Relaxed structures from a DFT study of gaseous MnH2; name: manganese dihydride

They can include metastable forms and fragments. An ion may have rearranged or come apart. Learned potentials proposed many of the starting structures.

The neutral form of MnH2 (2 H and 1 Mn atoms, sextet), relaxed in ωB97X-D3(BJ):
3
pbc="F F F"
Mn 0 -0.001 0
H -1.426 0.356 0.849
H 1.426 -0.356 -0.848

The cation of MnH2 (2 H and 1 Mn atoms, charge +1, quintet), relaxed in ωB97X-D3(BJ):
3
pbc="F F F"
Mn 0.413 0.382 0.99
H 0.018 -0.533 -0.457
H -0.431 0.15 -0.534

The anion of MnH2 (2 H and 1 Mn atoms, charge -1, quintet), relaxed in ωB97X-D3(BJ):
3
pbc="F F F"
Mn 0 0 0
H 0.942 -1.402 0.202
H -0.942 1.402 -0.201
